Relaxed structures: amorphous Hf62Nb20Al18 oxide

A learned potential made each cell by melting and quenching, and DFT then relaxed it at 0 K.

A cell of the glass, with its volume free (Al6Hf21Nb6O66), relaxed in r2SCAN+rVV10:
99
Lattice="10.7012 0 0 0 10.7012 0 0 0 10.7012" pbc="T T T"
O 0.156 9.162 0.046
O 6.663 2.034 0.067
O 9.129 1.197 0.289
O 1.575 6.552 0.322
O 1.488 3.172 0.448
O 7.391 6.358 0.426
Hf 5.311 4.374 0.746
O 4.822 6.296 0.869
Nb 6.085 8.085 0.915
Nb 10.522 0.144 0.984
O 9.684 6.294 1.005
O 6.777 9.817 1.009
O 4.454 2.564 1.052
O 9.642 3.523 1.079
Hf 5.327 0.573 1.169
Hf 0.578 4.76 1.356
Hf 7.97 2.412 1.504
O 4.467 8.65 1.621
O 1.435 0.787 1.746
Hf 0.211 7.816 1.705
O 7.001 4.235 1.945
Hf 3.21 6.934 1.921
Hf 2.775 2.467 2.082
O 2.027 8.638 2.143
O 3.349 4.632 2.159
Hf 8.152 5.915 2.44
O 3.776 0.542 2.511
O 10.302 9.635 2.47
O 6.735 1.316 2.649
O 1.151 6.254 2.746
Al 2.37 10.238 2.689
O 9.466 1.433 2.809
O 7.001 7.531 2.768
O 1.104 3.34 3.029
O 9.796 4.763 3.19
O 9.625 7.424 3.391
Nb 10.188 2.839 3.846
O 3.857 6.758 3.751
O 3.5 2.738 4.045
O 1.474 10.417 4.196
Hf 3.678 4.889 4.275
Hf 7.354 0.644 4.442
O 8.593 9.69 4.507
O 8.311 2.93 4.571
O 7.818 5.76 4.562
O 6.111 9.79 4.597
Hf 10.541 6.08 4.695
Hf 10.523 9.244 4.713
O 5.512 4.254 4.833
Hf 7.452 7.971 4.82
Al 7.202 4.205 5.215
O 1.83 5.405 5.217
O 0.967 7.688 5.182
O 10.654 1.84 5.369
O 6.139 1.877 5.415
O 10.313 4.251 5.744
O 5.747 7.593 5.743
Nb 4.424 2.486 5.843
O 3.125 8.9 5.818
Al 4.857 9.296 5.756
O 4.209 0.433 5.997
O 9.311 7.454 5.98
Hf 2.175 0.135 6.074
O 8.418 0.832 6.302
O 3.606 4.218 6.317
O 2.402 2.102 6.411
O 0.378 9.965 6.588
Nb 9.275 2.537 6.737
Hf 1.566 3.95 6.681
Hf 2.433 7.193 6.712
O 7.655 3.659 6.926
O 7.489 8.873 7.085
O 4.095 6.678 7.566
O 5.005 9.312 7.556
Al 8.907 7.895 7.7
O 4.879 2.331 7.817
Al 8.004 10.518 7.769
O 0.161 2.986 7.89
O 1.592 5.521 7.884
Hf 5.833 7.514 7.877
O 2.447 10.628 8.097
O 7.705 6.562 8.341
Hf 4.511 0.339 8.356
O 1.582 7.974 8.422
O 6.593 0.609 8.459
O 8.824 1.808 8.478
O 9.355 9.565 8.461
Hf 0.681 9.795 8.718
Hf 6.745 2.709 8.784
O 9.984 7.015 8.919
Al 0.964 6.399 9.295
O 8.379 3.958 9.572
O 5.712 4.257 9.577
Nb 8.713 5.776 9.84
O 5.872 8.115 9.78
O 0.552 0.822 9.88
Hf 10.347 2.737 9.879
O 10.67 4.894 9.919
O 4.313 0.182 10.266

A cell of the glass, with its volume free (Al5Hf20Nb7O65), relaxed in r2SCAN+rVV10:
97
Lattice="10.5041 0 0 0 10.5041 0 0 0 10.5041" pbc="T T T"
Nb 2.396 3.159 0.109
O 7.143 10.212 0.094
O 1.035 1.878 0.306
Nb 5.962 2.041 0.309
O 4.025 2.314 0.435
Nb 10.409 6.331 0.406
O 1.404 9.91 0.469
O 5.178 6.617 0.587
O 9.601 0.561 0.733
O 5.756 4.068 0.74
O 10.043 8.099 0.771
O 3.547 8.572 0.838
Al 7.006 6.164 0.923
O 7.335 7.89 0.949
Hf 5.547 8.917 0.864
Hf 3.15 6.654 1.343
Hf 8.663 9.409 1.295
O 8.808 5.655 1.403
O 5.326 0.353 1.562
O 1.82 3.628 1.836
Nb 0.811 0.649 1.949
O 1.133 6.193 2.028
O 6.789 2.302 2.083
O 3.724 5.152 2.737
O 6.596 5.858 2.652
O 2.377 0.962 2.879
Hf 5.606 4.026 2.892
O 5.323 8.191 2.92
O 0.036 9.666 2.876
O 10.185 1.864 3.036
O 2.872 7.763 3.07
O 7.742 9.735 3.151
Hf 6.244 0.765 3.355
Hf 1.751 4.652 3.509
Hf 8.566 5.728 3.461
O 9.658 7.414 3.653
O 4.832 2.396 3.8
Hf 1.094 8.104 3.832
O 10.138 4.502 3.922
O 7.643 3.95 3.954
Al 5.745 6.799 4.087
Al 4.024 8.774 4.073
Nb 9.093 2.647 4.321
O 4.73 10.416 4.378
Hf 3.266 1.347 4.635
O 7.755 1.381 4.597
O 7.39 7.15 4.676
O 5.369 5.074 4.756
O 1.367 6.288 4.799
Hf 8.598 8.758 4.779
O 2.462 9.439 4.793
O 2.115 3.144 4.865
O 4.722 7.674 5.344
O 0.22 8.857 5.674
O 9.962 2.517 5.949
Al 0.386 6.094 6.228
O 2.148 0.906 6.421
O 4.364 2.174 6.421
O 9.235 6.71 6.436
Hf 4.842 4.177 6.504
Al 1.777 9.61 6.455
O 8.408 9.358 6.637
Hf 1.328 2.872 6.857
O 3.088 4.824 6.861
O 5.657 9.935 7.014
O 0.502 4.651 7.182
O 7.916 4.157 7.274
Hf 5.024 7.962 7.335
O 5.781 5.866 7.426
O 3.277 9.133 7.379
O 7.715 1.241 7.489
O 1.162 7.089 7.476
Hf 9.872 8.356 7.726
Hf 4.201 0.648 7.783
Hf 7.845 6.088 7.893
O 6.988 7.942 8.125
O 0.957 9.552 8.127
Nb 8.554 2.642 8.176
O 10.405 2.02 8.343
Hf 7.116 10.015 8.487
O 5.095 3.727 8.599
Hf 2.01 5.566 8.554
O 2.238 3.251 8.658
O 3.849 6.771 8.654
O 5.647 1.106 9.114
O 9.43 6.742 9.087
O 9.142 9.7 9.09
O 2.758 0.495 9.156
O 4.943 9.098 9.339
Hf 0.291 0.41 9.544
Nb 5.112 5.352 9.454
Hf 2.764 8.981 9.551
O 7.063 5.602 9.719
O 7.695 2.617 9.823
O 0.696 4.805 10.017
O 1.745 7.131 10.131
O 3.294 5.005 10.334

A cell of the glass, with its volume free (Al7Hf20Nb7O68), relaxed in r2SCAN+rVV10:
102
Lattice="10.5841 0 0 0 10.5841 0 0 0 10.5841" pbc="T T T"
Hf 3.687 1.996 0.184
Al 0.532 10.564 0.166
Nb 6.902 6.063 0.266
O 0.078 4.461 0.358
O 2.854 5.719 0.425
Nb 7.006 2.913 0.472
O 2.013 3.011 0.645
O 0.314 6.96 0.625
O 9.669 9.279 0.554
O 8.203 1.033 0.768
O 2.198 0.338 0.887
Hf 2.247 7.642 1.121
Hf 4.757 9.735 1.094
O 4.67 3.613 1.254
O 0.153 1.3 1.541
O 7.56 4.604 1.539
O 7.823 7.525 1.629
O 5.558 6.36 1.745
O 4.586 1.029 1.758
Nb 0.465 3.428 1.761
Al 4.009 5.346 1.791
Nb 9.726 7.589 1.993
O 6.846 2.218 2.247
O 0.83 8.662 2.418
O 3.197 9.207 2.511
Hf 8.796 1.167 2.666
O 9.294 3.083 2.734
O 9.786 5.809 2.727
O 2.952 6.666 2.73
O 5.947 9.277 2.687
Nb 1.63 0.143 2.759
Hf 5.088 2.621 3.113
Al 6.593 7.564 3.123
O 1.425 4.144 3.202
Al 8.058 4.426 3.375
O 10.337 0.053 3.549
O 2.543 1.524 3.533
O 4.075 4.475 3.5
O 9.496 8.023 3.878
O 7.356 6.068 3.963
O 7.56 0.626 4.121
O 6.48 3.77 4.119
O 5.105 7.313 4.188
Hf 3.163 8.01 4.333
O 4.969 1.297 4.588
Al 2.522 4.58 4.572
Al 0.164 9.133 4.556
O 1.844 9.858 4.647
Nb 6.067 10.167 4.616
O 7.214 8.543 4.688
Hf 5.477 5.44 4.758
Hf 9.964 6.152 4.762
O 9.202 4.314 4.907
O 1.077 7.531 5.074
O 4.226 9.656 5.179
O 3.226 6.073 5.314
Hf 3.048 0.942 5.597
O 3.202 3.278 5.688
O 0.974 5.039 5.676
O 0.987 1.669 5.92
O 9.79 9.653 5.986
Hf 10.539 3.356 6.387
Hf 8.049 8.694 6.514
O 6.62 10.172 6.517
O 9.331 6.864 6.597
O 5.401 5.193 6.727
Hf 1.726 6.61 6.949
O 9.288 1.813 6.965
O 4.316 1.427 7.158
O 3.25 7.86 7.154
Hf 0.206 0.24 7.283
O 6.932 7.112 7.294
O 2.216 0.063 7.372
Hf 4.289 3.532 7.383
O 6.278 2.879 7.464
O 8.747 4.371 7.513
Al 8.289 6.037 7.823
O 0.908 8.497 7.768
Hf 4.961 6.932 7.888
O 3.2 5.43 8.032
Nb 7.983 2.68 8.075
O 0.852 3.534 8.096
O 4.942 9.045 8.169
Hf 5.565 0.357 8.353
O 8.831 8.928 8.461
O 7.569 0.768 8.557
O 0.779 6.147 8.722
Hf 2.875 9.253 8.674
O 3.423 3.195 9.145
O 10.406 0.484 9.238
Hf 10.365 7.802 9.333
O 3.892 0.268 9.633
Hf 1.815 4.5 9.594
O 8.511 6.503 9.56
O 5.64 6.82 9.706
O 8.508 2.938 9.857
O 6.507 4.492 9.886
O 5.748 1.936 10.02
Hf 8.18 10.147 10.017
O 1.341 9.002 10.128
O 6.308 9.733 10.35
O 3.702 8.388 10.545

A cell of the glass, with its volume free (Al6Hf21Nb6O66), relaxed in r2SCAN+rVV10:
99
Lattice="10.5015 0 0 0 10.5015 0 0 0 10.5015" pbc="T T T"
O 9.508 9.521 0.287
O 0.74 3.654 0.368
Hf 5.399 7.703 0.543
O 4.988 10.282 0.577
O 8.122 4.035 0.718
Hf 10.163 7.589 0.708
O 2.37 0.174 0.763
O 5.62 2.998 0.814
O 1.107 6.125 0.898
O 7.598 0.567 1.085
O 3.646 5.913 1.069
O 9.902 1.771 1.221
O 6.123 5.684 1.192
Hf 1.461 1.988 1.409
O 3.005 3.415 1.381
O 1.635 8.474 1.487
Hf 5.769 1.184 1.59
O 8.687 6.562 1.801
Hf 4.653 4.331 2.127
Al 7.737 5.057 2.129
Hf 9.357 0.08 2.202
O 4.019 8.197 2.229
O 6.507 8.261 2.321
Hf 2.364 6.801 2.362
O 9.868 8.591 2.516
O 3.826 1.115 2.693
Hf 2.696 9.885 2.835
O 0.853 0.394 2.894
O 6.523 3.937 3.104
O 1.049 2.902 3.224
Hf 8.232 7.835 3.403
O 4.102 5.922 3.527
O 6.105 1.019 3.605
O 8.907 4.594 3.628
O 0.928 5.866 3.594
Al 0.138 4.285 3.808
O 8.183 9.941 3.838
O 6.974 6.242 3.941
Hf 5.257 7.773 3.869
O 9.2 1.698 3.968
O 2.126 8.226 4.068
O 4.12 3.362 4.16
O 4.419 9.565 4.357
Al 7.619 1.145 4.52
Nb 4.438 1.468 4.587
O 2.511 0.531 4.793
Hf 0.589 1.506 4.793
Nb 7.321 4.439 4.897
O 9.482 7.76 5.09
Hf 0.887 7.158 5.209
O 6.602 2.624 5.388
Hf 4.014 5.066 5.408
O 6.881 8.379 5.401
O 0.435 3.706 5.479
O 10.285 10.287 5.69
O 2.155 5.596 5.842
O 4.381 7.232 5.771
O 5.901 5.251 6.112
Nb 8.68 9.386 6.065
O 7.762 0.609 6.203
Hf 3.505 9.304 6.192
O 4.483 0.799 6.301
O 8.428 3.982 6.346
O 1.871 8.156 6.725
O 1.277 1.929 6.817
O 3.445 3.688 6.784
O 7.969 6.624 7.004
Nb 1.417 4.194 7.118
O 0.143 6.267 7.077
Hf 6.054 7.17 7.113
Hf 7.384 2.28 7.484
O 5.031 8.905 7.469
O 8.685 9.207 7.886
Nb 9.042 5.552 8.031
Al 1.329 7.238 8.133
O 5.844 3.266 8.183
O 2.751 10.033 8.197
O 10.409 4.006 8.304
Nb 1.986 1.287 8.434
Al 4.112 3.225 8.41
O 2.099 5.723 8.521
O 6.469 0.694 8.585
O 2.254 3.263 8.781
O 8.021 4.058 8.79
O 8.754 1.567 8.879
O 3.9 1.55 8.994
O 6.016 6.38 9.027
Hf 4.814 10.181 9.075
O 0.976 8.216 9.509
O 9.32 6.499 9.559
Hf 8.038 10.216 9.607
O 0.736 1.322 9.695
O 4.278 4.456 9.651
O 6.567 8.832 9.841
Hf 6.312 4.522 9.899
O 3.801 8.373 9.968
Hf 9.502 3.003 10.149
Hf 2.349 4.799 10.358
Al 2.231 9.098 10.402

A cell of the glass, with its volume free (Al5Hf20Nb7O65), relaxed in r2SCAN+rVV10:
97
Lattice="10.5325 0 0 0 10.5325 0 0 0 10.5325" pbc="T T T"
Hf 9.587 2.785 0.006
O 3.317 0.482 0.345
O 3.521 8.293 0.417
O 9.911 4.781 0.597
O 6.697 0.269 0.677
O 8.278 7.092 0.662
O 0.846 2.414 0.935
O 6.121 8.227 1.074
Hf 4.863 9.918 1.123
O 3.014 3.47 1.285
O 0.398 7.177 1.511
O 8.212 2.609 1.606
O 6.017 5.781 1.67
Nb 2.139 8.237 1.694
Al 7.187 4.151 1.789
Hf 4.133 5.048 1.798
O 8.593 9.621 1.822
O 5.58 3.431 2.229
O 2.896 6.568 2.407
O 0.898 9.658 2.355
Hf 7.433 0.935 2.501
Hf 7.105 7.183 2.722
O 3.479 9.28 2.679
O 5.335 0.54 2.808
Hf 1.556 2.958 2.767
O 8.269 5.216 2.786
Nb 9.877 9.349 3.256
O 1.127 4.823 3.421
O 2.882 1.782 3.534
Hf 9.998 5.923 3.581
O 8.934 7.689 3.564
O 6.395 8.775 3.667
O 10.504 2.292 3.815
Hf 4.74 2.476 3.839
O 3.642 4.394 3.758
O 8.887 0.369 3.856
O 6.842 2.063 4.111
O 0.964 7.447 4.184
Hf 4.683 9.448 4.325
O 6.287 5.995 4.394
Hf 2.575 5.985 4.585
O 3.929 7.474 4.604
O 0.356 10.115 4.889
Nb 10.122 1.35 5.331
O 4.606 0.789 5.364
O 9.869 5.566 5.466
O 5.383 3.446 5.603
O 2.877 9.377 5.701
Al 6.846 2.329 5.855
Nb 6.044 5.272 6.046
O 8.293 1.272 6.103
Hf 0.953 8.515 6.06
Al 3.033 0.524 6.18
O 1.599 1.501 6.158
O 10.15 3.047 6.323
Al 3.874 7.746 6.441
O 9.559 8.44 6.399
O 5.375 8.815 6.371
O 4.33 5.921 6.507
O 2.129 6.927 6.487
O 7.58 6.281 6.694
O 7.491 3.784 6.754
O 2.019 4.507 6.788
Hf 9.221 4.741 7.103
O 6.299 1.611 7.477
Hf 1.224 2.879 7.647
O 10.034 0.64 7.713
Hf 8.31 7.826 7.73
Hf 5.589 10.26 7.722
O 3.635 0.298 7.83
Al 8.295 1.02 7.872
O 1.369 9.296 7.925
Hf 2.808 5.7 8.322
O 3.673 7.689 8.266
O 7.605 9.954 8.301
O 5.803 5.04 8.362
O 9.247 6.205 8.589
O 10.223 3.68 8.734
Hf 6.309 3.206 8.947
O 8.102 2.243 9.138
O 2.564 3.715 9.059
O 6.793 7.73 9.085
O 1.531 1.349 9.163
Hf 3.024 9.341 9.208
Nb 0.125 10.212 9.291
O 1.264 6.339 9.44
O 9.483 8.613 9.448
O 5.112 9.72 9.54
O 4.724 2.461 9.818
Hf 6.096 6.182 10.117
Nb 2.873 2.256 10.323
O 4.145 5.665 10.336
O 9.598 0.661 10.441
Nb 10.111 6.439 10.436
O 7.102 4.358 10.48
Hf 7.662 9.106 10.515
O 1.36 9.283 10.468

A cell of the glass, with its volume free (Al6Hf20Nb6O64), relaxed in r2SCAN+rVV10:
96
Lattice="10.5774 0 0 0 10.5774 0 0 0 10.5774" pbc="T T T"
O 1.729 8.646 0.058
O 8.539 9.666 0.101
O 0.121 3.207 0.203
O 3.01 5.509 0.346
O 10.442 5.998 0.275
O 8.218 4.398 0.387
O 8.499 1.944 0.541
O 0.806 0.636 0.557
O 4.48 8.13 0.619
Nb 10.457 9.491 0.582
O 4.085 0.731 0.906
Al 7.671 0.363 1
O 7.401 6.969 0.969
O 2.483 2.906 1.144
Hf 1.233 4.664 1.12
O 6.25 9.737 1.213
Hf 2.725 7.453 1.376
Hf 7.104 3.224 1.627
O 5.042 3.911 1.572
O 10.27 8.193 1.823
Hf 10.353 1.943 1.977
O 9.218 0.131 2.17
O 6.634 1.315 2.163
Hf 6.022 7.876 2.223
Al 5.109 0.384 2.365
Al 3.742 2.931 2.385
O 1.433 6.193 2.407
O 0.404 3.813 2.84
O 7.396 4.674 2.946
O 4.097 6.909 2.864
O 2.09 8.656 2.867
O 8.766 2.664 3.106
O 0.964 1.153 3.336
O 3.04 4.203 3.347
O 4.927 9.456 3.311
O 4.419 1.692 3.449
O 7.552 8.656 3.351
O 9.01 6.488 3.566
Hf 0.299 7.322 3.663
Nb 8.934 4.439 3.995
O 6.151 6.676 4.006
Hf 8.496 10.29 4.063
Al 1.53 4.168 4.376
Hf 4.421 5.484 4.383
Hf 3.402 8.637 4.364
O 10.267 9.084 4.507
O 0.159 5.281 4.824
O 5.478 3.913 4.927
O 7.201 1.059 4.978
Nb 7.687 7.253 5.01
O 1.778 7.45 5.14
Hf 1.317 0.855 5.238
O 2.986 10.331 5.153
Hf 5.314 2.048 5.368
O 9.78 0.636 5.485
O 8.002 5.227 5.473
O 1.451 2.813 5.557
O 2.733 4.998 5.552
O 7.989 9.057 5.706
O 4.144 7.088 5.787
O 9.296 3.342 5.926
O 9.388 7.1 6.236
O 3.769 2.147 6.521
Hf 8.409 1.666 6.602
O 6.634 6.976 6.624
Hf 9.965 9.069 6.556
Nb 2.268 6.552 6.821
Hf 9.682 5.18 6.858
O 1.053 10.205 6.985
O 6.388 1.999 7.181
Hf 2.578 3.478 7.332
O 1.085 5.066 7.428
O 0.821 7.655 7.508
O 8.658 10.388 7.622
O 3.68 5.34 7.811
Hf 5.133 6.927 7.836
O 3.254 7.86 8.038
O 1.45 2.257 8.467
O 8.446 2.314 8.566
Hf 1.748 9.15 8.584
O 5.783 8.67 8.745
O 9.148 4.812 8.752
Al 6.713 2.017 8.907
O 8.388 7.38 8.926
Hf 7.746 9.257 8.915
O 3.646 3.149 9.245
O 10.385 9.241 9.223
O 3.165 10.553 9.183
O 5.646 5.75 9.483
O 6.547 0.411 9.637
Al 9.158 3.273 9.862
Hf 2.332 1.634 10.108
O 6.117 3.118 10.12
Nb 4.597 4.434 10.234
Hf 4.835 9.86 10.211
Nb 8.659 6.182 10.371
